Relaxed surfaces of ZrY2B6 (P6/mmm)

Miller indices refer to the conventional cell with roughly a = 3.2 Å, c = 11.3 Å. A slab's termination, or an adsorbate's site, needn't be the most stable one. Unless it was free, the lattice is the bulk crystal's, which may come from another functional.

A (0001) slab (12 B, 4 Y and 2 Zr atoms), relaxed in r2SCAN with the first 8 atoms held:
18
Lattice="3.244 0 0 0 5.6187 0 0 0 26.6162" pbc="T T F"
Y 0 0 11.523
Y 1.622 2.809 11.523
B 1.622 0.936 13.5
B 0 1.873 13.5
B 0 3.746 13.5
B 1.622 4.682 13.5
Zr 0 0 15.245
Zr 1.622 2.809 15.245
Y 0 0 7.832
B 1.622 0.994 9.578
B 0 1.881 9.59
B 0 3.738 9.59
B 1.622 4.625 9.578
B 1.622 0.928 16.962
B 0 1.847 16.979
B 0 3.772 16.979
B 1.622 4.69 16.962
Y 1.622 2.809 18.788

A (0001) slab (6 B, 2 Y and 1 Zr atoms), relaxed in r2SCAN with the first 3 atoms held:
9
Lattice="3.244 0 0 -1.622 2.8094 0 0 0 24.6401" pbc="T T F"
B 1.622 0.936 11.141
B 0 1.873 11.141
Y 0 0 13.117
B 1.622 0.936 7.757
B 0 1.873 7.757
Zr 0 0 9.344
B 1.622 0.936 15.072
B 0 1.873 15.072
Y 0 0 16.958

A (10-13) slab (30 B, 10 Y and 5 Zr atoms), relaxed in r2SCAN:
45
Lattice="3.244 0 0 1.622 14.1099 0 0 0 25.2317" pbc="T T F"
B 1.622 0.843 7.942
Y 3.244 3.027 7.917
B 3.244 5.73 7.955
Y 1.622 7.865 7.971
B 1.622 10.592 8.081
Zr 3.244 12.402 8.173
B 3.244 0.3 8.425
B 1.622 5.181 8.435
B 3.244 9.986 8.652
B 1.622 3.937 9.928
B 1.622 13.247 9.961
B 3.244 8.786 10.053
Y 1.622 1.328 10.373
Y 3.244 6.13 10.389
Zr 1.622 10.738 10.457
B 3.244 3.416 10.662
B 3.244 12.703 10.687
B 1.622 8.227 10.785
B 3.244 2.288 12.238
B 3.244 11.599 12.21
B 1.622 7.109 12.279
Y 1.622 4.417 12.604
Zr 3.244 9.076 12.616
Y 1.622 13.734 12.628
B 1.622 1.754 12.994
B 3.244 6.553 13.022
B 1.622 11.042 12.953
B 1.622 9.924 14.447
B 3.244 5.449 14.545
B 1.622 0.626 14.57
Zr 1.622 7.413 14.775
Y 3.244 12.022 14.843
Y 3.244 2.714 14.859
B 3.244 9.365 15.179
B 3.244 0.104 15.304
B 1.622 4.905 15.271
B 3.244 8.166 16.58
B 1.622 3.741 16.807
B 1.622 12.971 16.797
Zr 3.244 5.75 17.058
B 1.622 7.559 17.15
Y 1.622 1.015 17.315
B 3.244 3.199 17.29
Y 1.622 10.286 17.261
B 3.244 12.422 17.277

A (11-26) slab (54 B, 18 Y and 9 Zr atoms), relaxed in r2SCAN:
81
Lattice="5.6187 0 0 0 14.9254 0 0 0 25.3217" pbc="T T F"
Y 2.809 3.969 7.581
Y 2.809 9.151 7.719
B 2.002 1.232 7.937
B 3.617 1.232 7.937
Zr 2.809 13.856 7.871
B 2.007 6.357 7.953
B 3.612 6.357 7.953
B 1.961 11.564 8.118
B 3.657 11.564 8.118
Y 0 2.776 8.804
B 0.923 0.218 8.912
B 4.696 0.218 8.912
B 0.911 5.357 8.898
B 4.708 5.357 8.898
Y 0 7.905 8.9
Zr 0 12.769 8.998
B 0.953 10.461 9.087
B 4.665 10.461 9.087
B 1.879 4.285 10.122
B 3.739 4.285 10.122
Y 2.809 1.791 10.243
B 1.884 14.127 10.185
B 3.735 14.127 10.185
Y 2.809 6.872 10.272
B 1.87 9.372 10.268
B 3.749 9.372 10.268
Zr 2.809 11.747 10.352
Y 0 0.697 11.398
B 0.912 3.226 11.376
B 4.707 3.226 11.376
Y 0 5.766 11.39
B 0.922 13.07 11.383
B 4.697 13.07 11.383
B 0.927 8.306 11.471
B 4.692 8.306 11.471
Zr 0 10.673 11.455
Y 2.809 4.702 12.628
B 1.854 12.021 12.627
B 3.765 12.021 12.627
B 1.863 2.175 12.661
B 3.755 2.175 12.661
B 1.854 7.254 12.695
B 3.765 7.254 12.695
Zr 2.809 9.637 12.661
Y 2.809 14.573 12.694
B 0.912 1.124 13.946
B 4.707 1.124 13.946
Y 0 3.652 13.924
B 0.922 6.205 13.938
B 4.697 6.205 13.938
Zr 0 8.602 13.867
B 0.927 10.969 13.851
B 4.692 10.969 13.851
Y 0 13.509 13.932
Zr 2.809 7.528 14.969
Y 2.809 12.403 15.05
Y 2.809 2.558 15.079
B 1.884 5.147 15.137
B 3.735 5.147 15.137
B 1.87 9.903 15.054
B 3.749 9.903 15.054
B 1.879 0.064 15.2
B 3.739 0.064 15.2
B 0.953 8.814 16.235
B 4.665 8.814 16.235
Zr 0 6.505 16.324
B 0.923 4.131 16.41
B 4.696 4.131 16.41
Y 0 11.37 16.421
B 0.911 13.918 16.424
B 4.708 13.918 16.424
Y 0 1.574 16.518
B 1.961 7.711 17.204
B 3.657 7.711 17.204
B 2.002 3.118 17.385
B 3.617 3.118 17.385
B 2.007 12.918 17.368
B 3.612 12.918 17.368
Zr 2.809 5.419 17.451
Y 2.809 10.124 17.603
Y 2.809 0.38 17.741

A (10-12) slab (30 B, 10 Y and 5 Zr atoms), relaxed in r2SCAN with the first 18 atoms held:
45
Lattice="3.244 0 0 0 12.6344 0 0 0 27.9439" pbc="T T F"
B 0 3.402 11.906
Y 1.622 5.553 11.929
B 0 7.74 11.969
Y 0 0.834 12.723
B 1.622 2.986 12.745
B 1.622 11.282 12.683
B 0 10.866 13.521
B 0 6.907 13.646
Zr 1.622 8.886 13.584
B 1.622 2.153 14.423
Y 0 4.304 14.445
B 1.622 6.49 14.485
B 0 10.033 15.199
Y 1.622 12.219 15.239
B 0 1.736 15.261
B 1.622 9.617 16.038
Zr 0 7.637 16.1
B 1.622 5.657 16.163
B 1.622 0.78 7.976
B 0 0.594 8.391
Zr 1.622 11.126 8.59
B 0 9.41 8.864
Y 0 6.793 9.203
B 1.622 4.811 9.618
B 1.622 8.949 9.557
Y 1.622 2.22 10.075
B 0 4.348 10.218
B 0 12.511 10.166
B 1.622 12.101 10.976
B 1.622 8.111 11.146
Zr 0 10.115 11.139
Y 1.622 3.016 16.939
B 0 0.919 16.994
B 0 5.259 16.976
B 1.622 8.772 17.729
Y 0 10.924 17.7
B 1.622 0.52 17.806
B 0 8.378 18.501
Zr 1.622 6.355 18.561
B 0 4.371 18.695
B 1.622 3.925 19.248
B 1.622 12.189 19.463
Y 0 1.746 19.632
B 0 11.7 20.046
Y 1.622 9.693 20.347
